Relaxed structures from a DFT study of interstitial C near the interface of SiO2 on the polar faces of 4H-SiC

They can include metastable forms and reference structures, such as a clean host or a free molecule. Learned potentials proposed many of the starting structures, and made any amorphous part.

A periodic cell (C92H8O63Si120, charge -1, net moment 1 μB), relaxed in r2SCAN:
283
Lattice="11.0972 0 0 -0.4268 11.089 0 -0.8096 0.6209 25.9901" pbc="T T T"
C 4.062 4.621 0.491
C 4.93 1.62 0.624
C 3.17 7.609 0.606
C 10.849 0.094 0.74
C 7.961 1.024 0.713
C 1.884 2.366 0.736
C 0.971 5.286 0.711
C 6.161 6.846 0.676
C 8.276 9.01 0.68
C 2.315 10.544 0.733
C 10.013 3.036 0.764
C 7.034 3.875 0.753
C 9.182 6.051 0.797
C 0.178 8.271 0.779
C 5.304 9.799 0.759
Si 3.624 2.883 1.217
Si 2.753 5.838 1.156
Si 6.597 2.16 1.325
Si 5.741 5.115 1.279
Si 7.854 7.305 1.339
Si 4.88 8.067 1.312
Si 1.89 8.801 1.32
Si 7.034 10.303 1.253
Si 4.033 11.026 1.34
Si 1.457 0.645 1.36
Si 0.604 3.562 1.367
Si 8.737 4.303 1.374
Si -0.227 6.569 1.421
Si 9.982 9.483 1.362
Si 9.633 1.348 1.476
C 3.619 2.884 3.136
C 2.75 5.828 3.104
C 1.465 0.652 3.236
C 6.597 2.135 3.206
C 0.616 3.591 3.241
C 8.736 4.343 3.242
C 5.732 5.096 3.173
C 7.875 7.303 3.22
C 4.882 8.049 3.189
C 1.897 8.786 3.202
C 9.999 9.505 3.242
C 7.037 10.293 3.168
C 4.033 11.016 3.213
C 9.604 1.37 3.307
C -0.224 6.555 3.272
Si 6.174 0.412 3.836
Si 3.182 1.163 3.833
Si 5.311 3.372 3.819
Si 2.336 4.111 3.802
Si 7.439 5.578 3.847
Si 4.45 6.321 3.81
Si 1.494 7.054 3.837
Si 6.591 8.555 3.826
Si 3.603 9.275 3.828
Si 0.21 1.879 3.911
Si 8.305 2.617 3.869
Si 10.445 4.826 3.883
Si 9.581 7.789 3.881
Si 0.619 10.011 3.868
Si 8.726 10.736 3.889
C 6.172 0.401 5.717
C 3.184 1.157 5.725
C 8.311 2.62 5.738
C 5.317 3.368 5.708
C 2.336 4.114 5.702
C 7.444 5.581 5.738
C 4.456 6.318 5.713
C 1.49 7.053 5.73
C 6.589 8.552 5.727
C 3.6 9.254 5.7
C 0.201 1.882 5.786
C 10.445 4.832 5.76
C 9.585 7.794 5.762
C 0.623 10.017 5.762
C 8.724 10.743 5.769
Si 6.6 2.132 6.339
Si 4.027 10.968 6.314
Si 1.489 0.659 6.402
Si 9.577 1.385 6.393
Si 3.611 2.889 6.353
Si 0.645 3.612 6.386
Si 8.732 4.344 6.371
Si 5.73 5.087 6.361
Si 2.761 5.824 6.375
Si -0.217 6.561 6.368
Si 7.864 7.314 6.364
Si 4.881 8.042 6.361
Si 1.906 8.775 6.376
Si 10.011 9.522 6.398
Si 7.011 10.271 6.393
C 4.012 10.913 8.147
C 6.588 2.132 8.194
C 3.627 2.887 8.228
C 8.737 4.345 8.247
C 5.732 5.093 8.249
C -0.215 6.567 8.243
C 7.863 7.325 8.241
C 1.485 0.668 8.295
C 9.564 1.385 8.27
C 0.661 3.609 8.268
C 2.759 5.824 8.272
C 4.886 8.034 8.254
C 1.898 8.773 8.263
C 10.011 9.532 8.281
C 7.01 10.28 8.288
Si 4.87 1.538 8.741
Si 6.995 3.833 8.844
Si 9.162 6.102 8.833
Si 7.828 0.931 8.942
Si 1.966 2.389 8.949
Si 10.049 3.097 8.861
Si 4.036 4.586 8.921
Si 1.056 5.333 8.913
Si 6.163 6.811 8.893
Si 3.184 7.551 8.912
Si 0.194 8.288 8.899
Si 8.292 9.048 8.907
Si 5.3 9.768 8.904
Si 2.335 10.507 8.896
Si -0.663 11.269 8.915
C 4.801 1.177 10.417
C 10.064 3.101 10.729
C 7.041 3.882 10.702
C 9.171 6.13 10.687
C 4.019 4.682 10.843
C 1.048 5.347 10.829
C 6.179 6.799 10.793
C 3.177 7.574 10.825
C 0.17 8.28 10.791
C 8.292 9.058 10.803
C 5.325 9.672 10.816
C 2.263 10.445 10.792
C -0.658 11.284 10.81
C 7.861 0.951 10.875
C 1.948 2.426 10.876
Si 8.764 4.377 11.135
Si 1.501 0.673 11.417
C 4.993 2.13 11.439
Si 5.779 5.082 11.408
Si -0.26 6.565 11.406
Si 7.883 7.306 11.394
Si 1.86 8.771 11.425
Si 10.012 9.55 11.401
Si 6.995 10.285 11.447
Si 3.986 10.837 11.394
Si 9.599 1.431 11.477
Si 0.613 3.628 11.48
Si 2.746 5.88 11.472
Si 4.908 8.004 11.467
Si 6.75 2.284 11.647
Si 3.526 3.083 11.707
C 8.756 4.346 12.869
C 1.494 0.69 13.281
C 5.821 5.085 13.308
C -0.277 6.558 13.311
C 7.905 7.285 13.295
C 1.876 8.811 13.305
C 10.02 9.573 13.276
C 7.023 10.288 13.343
C 0.567 3.651 13.441
C 2.77 5.884 13.396
C 4.919 8.054 13.417
C 4.034 11.004 13.357
C 9.614 1.466 13.465
C 6.718 2.214 13.578
C 3.539 3.004 13.655
Si 7.653 5.456 13.827
Si 10.216 4.829 13.881
Si 4.546 6.31 13.946
Si 1.419 7.103 13.924
Si 9.599 7.832 13.859
Si 0.621 10.061 13.897
Si 8.734 10.793 13.944
Si 6.18 0.44 13.985
Si 3.179 1.164 13.978
Si 0.249 1.891 14.008
Si 8.419 2.91 13.996
Si 6.66 8.536 13.97
Si 3.562 9.236 14.025
Si 5.369 3.435 14.06
Si 2.212 4.245 14.141
C 8.785 4.479 15.2
H 1.245 7.189 15.37
O 9.536 7.961 15.495
O 5.998 0.372 15.607
O 2.988 0.966 15.614
O 4.761 6.197 15.586
O 6.981 8.567 15.611
O 0.651 10.219 15.552
O 8.725 10.53 15.582
O 0.467 1.684 15.675
O 5.551 3.682 15.691
O 1.869 4.58 15.737
O 3.329 8.964 15.653
Si 8.477 9.016 16.14
Si 1.543 0.545 16.231
H 8.783 4.554 16.284
Si 5.157 4.972 16.576
Si 6.202 0.742 17.147
H 10.407 1.781 17.093
Si 3.085 8.285 17.116
Si 2.353 5.192 17.155
O 2.419 6.805 17.158
O 7.433 1.78 17.296
O 3.834 4.605 17.434
O 6.222 5.369 17.724
O 8.732 8.962 17.714
O 1.637 0.447 17.841
O 4.876 1.46 17.763
O 4.551 8.197 17.785
O 10.005 1.567 17.948
O 6.086 10.425 17.909
O 2.122 9.162 18.081
Si 8.581 2.161 18.368
O 1.479 4.634 18.401
O 8.67 3.783 18.527
O 8.919 6.484 18.71
Si 5.568 9.082 18.656
Si 8.372 7.995 18.95
Si 1.474 10.361 18.95
O 6.764 8.085 19.093
Si 4.548 2.228 19.153
O 2.984 2.616 19.284
Si 5.856 5.067 19.309
O 5.477 3.501 19.419
Si 8.674 5.081 19.496
O 0.057 10.024 19.644
Si 1.877 3.712 19.683
O 8.145 1.448 19.76
H 4.803 5.934 19.83
O 4.808 9.563 19.986
O 0.525 2.992 20.219
O 7.213 5.241 20.18
O 2.478 10.71 20.197
O 4.959 1.182 20.308
O 9.049 8.587 20.28
O 9.793 4.869 20.637
Si 4.037 10.784 20.682
Si 10.088 9.698 20.812
O 2.439 4.634 20.923
Si 8.655 1.167 21.262
Si -0.531 3.605 21.298
O 9.247 10.993 21.301
O 9.499 2.481 21.717
O 1.043 6.696 21.749
O -0.232 9.032 22.069
O 7.34 0.928 22.196
Si 1.637 5.249 22.195
O 4.507 10.674 22.23
O 0.385 4.226 22.507
Si 0.185 7.64 22.75
Si 5.62 11.523 23.064
O 9.955 6.798 23.19
O 2.51 5.522 23.528
O 5.227 1.578 23.826
O 1.133 7.915 24.038
O 8.834 4.449 24.08
O 4.081 3.692 24.197
O 3.934 8.166 24.248
O 2.621 1.565 24.341
O 9.773 2.022 24.298
O 5.076 5.975 24.29
O 6.672 8.238 24.252
O 2.388 10.102 24.313
O 8.706 10.365 24.31
O 6.162 10.645 24.293
O -0.001 11.222 24.309
Si 9.585 5.869 24.457
Si 3.673 5.169 24.605
Si 4.067 2.199 24.736
Si 5.321 7.499 24.802
Si 2.441 8.548 24.753
Si 7.315 9.658 24.82
Si 1.498 11.304 24.885
Si 9.633 11.613 24.869
Si 8.803 3.11 25.029
O 7.454 2.123 25.302
O -0.098 5.66 25.267
O 8.537 6.75 25.335
H 0.991 2.999 25.631
H 6.26 4.488 25.649
H -0.659 8.843 25.674
H 4.464 10.43 25.657

A periodic cell (C92H8O63Si120, charge -1, net moment 1 μB), relaxed in r2SCAN:
283
Lattice="11.0972 0 0 -0.4268 11.089 0 -0.8096 0.6209 25.9901" pbc="T T T"
C 4.07 4.637 0.491
C 4.937 1.636 0.626
C 3.179 7.626 0.61
C 10.859 0.107 0.74
C 7.969 1.039 0.713
C 1.892 2.381 0.735
C 0.98 5.302 0.711
C 6.168 6.864 0.679
C 8.286 9.025 0.684
C 2.324 10.559 0.734
C 10.021 3.051 0.762
C 7.041 3.891 0.752
C 9.191 6.068 0.794
C 0.19 8.288 0.782
C 5.312 9.815 0.761
Si 3.631 2.899 1.218
Si 2.762 5.855 1.157
Si 6.605 2.175 1.324
Si 5.748 5.132 1.279
Si 7.862 7.321 1.34
Si 4.887 8.085 1.317
Si 1.901 8.818 1.327
Si 7.042 10.319 1.253
Si 4.041 11.041 1.341
Si 1.466 0.66 1.359
Si 0.613 3.578 1.364
Si 8.746 4.321 1.367
Si -0.217 6.586 1.421
Si 9.992 9.498 1.364
Si 9.643 1.361 1.472
C 3.627 2.9 3.135
C 2.76 5.847 3.104
C 1.476 0.666 3.234
C 6.607 2.153 3.206
C 0.626 3.609 3.237
C 8.748 4.364 3.232
C 5.738 5.116 3.173
C 7.884 7.321 3.219
C 4.889 8.07 3.196
C 1.911 8.805 3.211
C 10.009 9.521 3.244
C 7.045 10.31 3.168
C 4.043 11.034 3.213
C 9.618 1.384 3.3
C -0.212 6.575 3.271
Si 6.181 0.427 3.835
Si 3.192 1.178 3.832
Si 5.318 3.39 3.817
Si 2.347 4.131 3.8
Si 7.447 5.595 3.843
Si 4.458 6.343 3.814
Si 1.507 7.073 3.841
Si 6.599 8.572 3.828
Si 3.614 9.302 3.844
Si 0.223 1.895 3.904
Si 8.323 2.638 3.852
Si 10.457 4.846 3.875
Si 9.59 7.805 3.88
Si 0.628 10.027 3.87
Si 8.735 10.752 3.886
C 6.18 0.419 5.717
C 3.19 1.172 5.721
C 8.341 2.644 5.71
C 5.322 3.384 5.705
C 2.348 4.135 5.698
C 10.459 4.856 5.749
C 7.449 5.597 5.733
C 4.463 6.346 5.718
C 1.504 7.074 5.736
C 6.596 8.568 5.726
C 3.613 9.293 5.726
C 0.219 1.898 5.776
C 9.592 7.809 5.761
C 0.63 10.03 5.764
C 8.732 10.758 5.767
Si 6.637 2.154 6.299
Si 3.609 2.898 6.347
Si 4.036 11.015 6.35
Si 1.499 0.671 6.4
Si 9.598 1.402 6.375
Si 0.654 3.633 6.371
Si 8.747 4.366 6.356
Si 5.733 5.107 6.356
Si 2.773 5.841 6.382
Si -0.204 6.581 6.366
Si 7.869 7.329 6.361
Si 4.889 8.072 6.374
Si 1.918 8.797 6.386
Si 10.017 9.535 6.397
Si 7.016 10.286 6.392
C 6.682 2.163 8.122
C 9.601 1.397 8.244
C 3.607 2.879 8.22
C 0.658 3.632 8.249
C 8.756 4.375 8.227
C 5.725 5.112 8.242
C -0.201 6.588 8.24
C 7.863 7.337 8.236
C 4.023 11.02 8.216
C 1.492 0.67 8.293
C 2.775 5.83 8.285
C 4.889 8.083 8.274
C 1.915 8.794 8.276
C 10.014 9.539 8.281
C 7.01 10.29 8.286
Si 4.99 1.677 8.732
Si 10.05 3.116 8.843
Si 7.012 3.867 8.812
Si 9.174 6.124 8.824
Si 7.883 0.933 8.899
Si 1.929 2.404 8.922
Si 4.044 4.559 8.935
Si 1.063 5.347 8.911
Si 6.158 6.836 8.892
Si 3.195 7.56 8.922
Si 0.204 8.304 8.903
Si 8.291 9.056 8.905
Si 5.291 9.836 8.944
Si 2.35 10.525 8.914
Si -0.649 11.272 8.908
C 5.35 1.746 10.405
C 10.042 3.114 10.707
C 7.066 3.928 10.661
C 9.177 6.15 10.676
C 7.989 0.917 10.816
C 1.835 2.426 10.84
C 1.045 5.348 10.829
C 6.154 6.825 10.793
C 3.185 7.553 10.837
C 0.175 8.285 10.798
C 8.28 9.053 10.801
C 2.283 10.46 10.811
C -0.639 11.265 10.802
C 4.023 4.569 10.864
C 5.278 9.801 10.868
Si 8.764 4.399 11.107
Si 1.482 0.667 11.42
C 4.406 1.511 11.425
Si 6.766 2.217 11.355
Si 5.773 5.071 11.391
Si -0.261 6.568 11.41
Si 7.872 7.305 11.392
Si 1.865 8.763 11.436
Si 10.004 9.545 11.4
Si 7.009 10.309 11.442
Si 9.642 1.424 11.452
Si 0.566 3.636 11.464
Si 2.756 5.834 11.48
Si 4.893 8.052 11.486
Si 3.424 2.963 11.691
Si 3.907 10.845 11.661
C 8.732 4.346 12.834
C 1.475 0.674 13.292
C 6.59 2.168 13.329
C 5.8 5.069 13.28
C -0.303 6.53 13.32
C 7.885 7.27 13.296
C 1.855 8.776 13.324
C 10.002 9.558 13.275
C 7.008 10.279 13.338
C 9.581 1.452 13.438
C 0.535 3.631 13.434
C 2.754 5.854 13.397
C 4.901 8.029 13.441
C 3.502 2.966 13.636
C 3.98 10.883 13.567
Si 7.617 5.433 13.807
Si 8.334 2.874 13.872
Si 10.172 4.791 13.878
Si 4.533 6.276 13.942
Si 1.395 7.066 13.933
Si 9.579 7.815 13.86
Si 0.603 10.038 13.905
Si 8.715 10.781 13.934
Si 6.149 0.419 13.966
Si 3.148 1.133 14.037
Si 0.213 1.874 14.01
Si 5.328 3.402 13.971
Si 6.644 8.524 13.975
Si 2.187 4.215 14.132
Si 3.529 9.159 14.117
C 8.688 4.399 15.159
H 1.239 7.137 15.384
O 9.521 7.951 15.496
O 6.096 0.494 15.592
O 5.555 3.602 15.61
O 4.746 6.122 15.579
O 6.972 8.572 15.615
O 0.64 10.201 15.559
O 8.723 10.528 15.574
O 2.93 1.006 15.67
O 0.406 1.653 15.681
O 1.841 4.537 15.729
O 3.271 8.849 15.719
Si 8.473 9.018 16.14
H 8.653 4.431 16.245
Si 1.494 0.53 16.256
Si 5.152 4.868 16.531
H 10.384 1.765 17.091
Si 6.21 0.768 17.157
Si 2.35 5.104 17.156
O 2.415 6.714 17.219
Si 3.047 8.204 17.189
O 7.433 1.8 17.359
O 3.829 4.488 17.389
O 6.22 5.266 17.679
O 8.743 8.973 17.713
O 4.872 1.474 17.764
O 4.521 8.159 17.841
O 6.04 10.414 17.873
O 1.186 11.491 17.861
O 10.013 1.559 17.963
O 2.069 9.089 18.13
Si 8.602 2.169 18.403
O 1.474 4.546 18.397
O 8.71 3.791 18.543
O 8.938 6.5 18.726
Si 5.56 9.073 18.654
Si 8.378 8.009 18.951
Si 1.46 10.326 18.975
O 6.768 8.08 19.06
Si 4.54 2.212 19.17
O 2.97 2.565 19.332
Si 5.852 5.043 19.275
O 5.449 3.493 19.462
Si 8.683 5.093 19.505
Si 1.864 3.668 19.709
H 4.803 5.942 19.749
O 0.044 10.028 19.681
O 8.166 1.457 19.793
O 4.844 9.554 20.008
O 7.204 5.244 20.149
O 2.49 10.676 20.201
O 4.973 1.155 20.306
O 0.505 2.976 20.259
O 9.021 8.615 20.293
O 9.784 4.882 20.665
Si 4.046 10.764 20.693
Si 10.072 9.707 20.843
O 2.427 4.623 20.924
Si 8.657 1.179 21.299
Si -0.544 3.617 21.33
O 9.25 11.007 21.347
O 9.482 2.502 21.759
O 1.053 6.705 21.751
O -0.242 9.034 22.09
O 7.333 0.933 22.215
Si 1.639 5.254 22.198
O 4.504 10.668 22.245
O 0.384 4.243 22.527
Si 0.194 7.643 22.757
Si 5.614 11.524 23.077
O 9.964 6.799 23.189
O 2.521 5.531 23.524
O 5.223 1.581 23.832
O 1.144 7.921 24.043
O 8.837 4.462 24.082
O 4.093 3.706 24.2
O 2.622 1.582 24.344
O 9.784 2.035 24.306
O 5.084 5.991 24.293
O 3.941 8.181 24.251
O 6.681 8.25 24.255
O 2.393 10.115 24.313
O 8.709 10.381 24.312
O 6.161 10.653 24.308
O 0.005 11.232 24.31
Si 9.593 5.879 24.46
Si 3.682 5.182 24.605
Si 4.069 2.213 24.741
Si 5.328 7.514 24.805
Si 2.449 8.562 24.756
Si 7.322 9.67 24.826
Si 1.503 11.317 24.886
Si 9.641 11.624 24.872
Si 8.809 3.123 25.03
O 7.458 2.138 25.301
O -0.089 5.671 25.268
O 8.552 6.772 25.334
H 0.999 3.013 25.63
H 6.263 4.504 25.647
H -0.642 8.864 25.677
H 4.47 10.443 25.66

A periodic cell (C92H8O63Si120, charge -1, net moment 1 μB), relaxed in r2SCAN:
283
Lattice="11.0972 0 0 -0.4268 11.089 0 -0.8096 0.6209 25.9901" pbc="T T T"
C 4.067 4.627 0.497
C 4.934 1.629 0.632
C 3.177 7.614 0.609
C 10.856 0.102 0.749
C 7.968 1.031 0.715
C 1.89 2.374 0.749
C 0.978 5.293 0.718
C 6.17 6.85 0.677
C 8.286 9.012 0.679
C 2.321 10.552 0.74
C 10.021 3.044 0.772
C 7.043 3.884 0.753
C 9.19 6.056 0.805
C 0.185 8.276 0.778
C 5.31 9.807 0.761
Si 3.63 2.89 1.229
Si 2.759 5.845 1.163
Si 7.044 10.307 1.246
Si 6.604 2.171 1.323
Si 5.748 5.119 1.282
Si 7.862 7.31 1.341
Si 4.889 8.071 1.309
Si 1.895 8.806 1.319
Si 4.039 11.034 1.345
Si 1.464 0.653 1.37
Si 0.611 3.571 1.378
Si 8.744 4.308 1.383
Si -0.219 6.576 1.428
Si 9.99 9.487 1.363
Si 9.638 1.357 1.484
C 2.753 5.835 3.115
C 1.473 0.662 3.249
C 6.602 2.15 3.201
C 3.623 2.891 3.154
C 5.736 5.098 3.179
C 7.884 7.308 3.221
C 4.894 8.05 3.182
C 1.902 8.793 3.198
C 10.01 9.511 3.243
C 7.053 10.295 3.156
C 4.044 11.024 3.221
C 9.606 1.382 3.317
C 0.622 3.603 3.253
C 8.741 4.347 3.254
C -0.217 6.563 3.28
Si 6.202 0.423 3.812
Si 5.314 3.374 3.833
Si 2.342 4.12 3.821
Si 4.455 6.324 3.811
Si 1.501 7.068 3.847
Si 6.6 8.56 3.821
Si 3.611 9.271 3.814
Si 3.189 1.171 3.851
Si 0.213 1.891 3.918
Si 8.299 2.624 3.886
Si 10.448 4.837 3.891
Si 7.443 5.584 3.85
Si 9.588 7.797 3.884
Si 0.629 10.019 3.871
Si 8.74 10.742 3.885
C 6.224 0.41 5.674
C 5.312 3.366 5.733
C 2.338 4.124 5.73
C 7.442 5.587 5.741
C 4.458 6.316 5.71
C 1.495 7.08 5.745
C 6.6 8.553 5.723
C 3.614 9.243 5.675
C 3.195 1.159 5.764
C 0.199 1.899 5.79
C 8.287 2.626 5.768
C 10.441 4.848 5.768
C 9.59 7.805 5.766
C 0.634 10.028 5.765
C 8.747 10.749 5.761
Si 4.091 10.966 6.232
Si 1.478 0.666 6.414
Si 9.572 1.394 6.391
Si 6.568 2.115 6.383
Si 3.613 2.894 6.397
Si 0.636 3.629 6.391
Si 8.725 4.354 6.378
Si 5.731 5.091 6.364
Si 2.761 5.848 6.386
Si -0.212 6.579 6.377
Si 7.872 7.318 6.366
Si 4.893 8.033 6.354
Si 1.928 8.812 6.392
Si 10.027 9.529 6.403
Si 7.044 10.268 6.38
C 4.367 10.683 7.961
C 5.73 5.078 8.248
C 7.876 7.318 8.242
C 4.921 7.95 8.247
C 1.38 0.715 8.29
C 9.527 1.406 8.263
C 6.527 2.107 8.277
C 3.564 2.989 8.283
C 0.624 3.646 8.271
C 8.722 4.355 8.253
C 2.741 5.893 8.284
C -0.211 6.593 8.252
C 1.929 8.853 8.293
C 10.043 9.535 8.288
C 7.121 10.249 8.269
Si 9.167 6.11 8.84
Si 7.834 0.908 8.936
Si 1.888 2.424 8.948
Si 10.021 3.112 8.866
Si 6.989 3.838 8.854
Si 4.006 4.672 8.931
Si 1.046 5.363 8.925
Si 6.186 6.774 8.899
Si 3.196 7.604 8.937
Si 0.218 8.309 8.919
Si 8.351 9.027 8.914
Si 5.477 9.614 8.868
Si 10.373 11.29 8.923
C 4.17 0.233 9.083
Si 4.816 1.882 9.099
Si 2.119 10.585 9.066
C 10.032 3.106 10.73
C 6.984 3.864 10.708
C 9.153 6.123 10.69
C 4.011 4.658 10.845
C 1.038 5.358 10.838
C 6.162 6.824 10.797
C 3.174 7.603 10.848
C 0.174 8.292 10.812
C 8.299 9.047 10.809
C 5.35 9.739 10.769
C -0.72 11.296 10.821
C 7.839 0.936 10.85
C 1.891 2.422 10.865
C 2.153 10.505 10.927
C 4.883 1.819 10.995
Si 8.72 4.368 11.131
Si 3.985 11.042 11.079
Si 5.756 5.101 11.413
Si -0.275 6.57 11.42
Si 7.871 7.306 11.404
Si 10.001 9.553 11.42
Si 1.406 0.699 11.485
Si 9.547 1.44 11.478
Si 6.6 2.204 11.524
Si 0.586 3.636 11.482
Si 2.745 5.881 11.482
Si 4.897 8.074 11.476
Si 1.852 8.8 11.496
Si 7.003 10.278 11.45
Si 3.57 2.964 11.578
C 8.72 4.349 12.857
C 1.435 0.706 13.329
C 5.794 5.091 13.299
C -0.304 6.547 13.325
C 7.883 7.283 13.304
C 9.997 9.574 13.293
C 7 10.288 13.339
C 6.613 2.193 13.444
C 0.541 3.646 13.445
C 2.758 5.877 13.395
C 4.902 8.068 13.418
C 1.847 8.795 13.36
C 3.996 10.99 13.389
C 9.56 1.471 13.465
C 3.549 2.95 13.523
Si 7.616 5.453 13.824
Si 8.335 2.894 13.928
Si 10.174 4.813 13.882
Si 4.532 6.32 13.944
Si 1.397 7.082 13.95
Si 9.577 7.83 13.869
Si 0.595 10.062 13.931
Si 8.7 10.793 13.949
Si 6.113 0.423 13.96
Si 3.162 1.138 13.972
Si 0.198 1.897 14.042
Si 5.327 3.424 14
Si 6.639 8.541 13.976
Si 3.548 9.266 14.032
Si 2.224 4.212 14.084
C 8.705 4.434 15.182
H 1.215 7.119 15.396
O 9.518 7.96 15.504
O 6.06 0.424 15.595
O 2.94 1.046 15.62
O 5.499 3.646 15.636
O 4.768 6.184 15.581
O 6.966 8.573 15.616
O 0.639 10.235 15.582
O 8.707 10.535 15.587
O 0.402 1.691 15.711
O 1.964 4.506 15.704
O 3.325 8.952 15.667
Si 8.462 9.023 16.146
Si 1.519 0.573 16.247
H 8.686 4.485 16.267
Si 5.168 4.939 16.547
Si 6.212 0.751 17.145
H 10.396 1.748 17.116
Si 2.384 5.158 17.131
O 2.429 6.772 17.143
Si 3.077 8.266 17.119
O 7.432 1.797 17.326
O 3.866 4.594 17.447
O 6.259 5.311 17.681
O 8.732 8.974 17.718
O 4.877 1.458 17.76
O 4.537 8.186 17.805
O 1.643 0.446 17.855
O 6.076 10.42 17.894
O 10.001 1.54 17.977
O 2.099 9.133 18.086
Si 8.588 2.163 18.39
O 1.488 4.601 18.363
O 8.707 3.785 18.53
O 8.937 6.493 18.712
Si 5.568 9.078 18.651
Si 8.376 8 18.95
Si 1.475 10.348 18.95
O 6.766 8.077 19.077
Si 4.554 2.223 19.152
O 2.991 2.61 19.294
Si 5.872 5.052 19.271
O 5.486 3.493 19.424
Si 8.69 5.088 19.493
Si 1.88 3.709 19.669
O 0.059 10.026 19.655
O 8.139 1.465 19.785
H 4.822 5.938 19.764
O 4.835 9.563 19.996
O 0.526 3.001 20.214
O 7.219 5.241 20.155
O 2.491 10.69 20.193
O 4.964 1.176 20.308
O 9.042 8.597 20.285
O 9.796 4.879 20.649
Si 4.047 10.778 20.683
Si 10.086 9.704 20.817
O 2.436 4.65 20.9
Si 8.66 1.177 21.279
Si -0.524 3.613 21.3
O 9.249 10.999 21.312
O 9.512 2.487 21.732
O 1.048 6.706 21.749
O -0.235 9.037 22.077
O 7.347 0.937 22.216
Si 1.645 5.257 22.184
O 4.511 10.677 22.235
O 0.399 4.233 22.505
Si 0.191 7.646 22.752
Si 5.622 11.525 23.071
O 9.964 6.802 23.198
O 2.523 5.526 23.517
O 5.23 1.575 23.841
O 1.143 7.921 24.039
O 8.845 4.455 24.086
O 4.089 3.697 24.203
O 2.623 1.574 24.349
O 9.787 2.031 24.309
O 5.082 5.98 24.293
O 3.943 8.173 24.252
O 6.683 8.239 24.253
O 2.396 10.109 24.322
O 8.712 10.376 24.314
O 6.164 10.644 24.3
O 0.004 11.224 24.318
Si 9.595 5.874 24.464
Si 3.677 5.174 24.603
Si 4.07 2.204 24.744
Si 5.33 7.502 24.802
Si 2.449 8.553 24.754
Si 7.324 9.66 24.82
Si 1.504 11.31 24.891
Si 9.64 11.62 24.877
Si 8.813 3.118 25.036
O 7.464 2.131 25.306
O -0.088 5.665 25.276
O 8.545 6.751 25.344
H 0.998 3.009 25.644
H 6.273 4.505 25.649
H -0.655 8.843 25.674
H 4.464 10.441 25.659
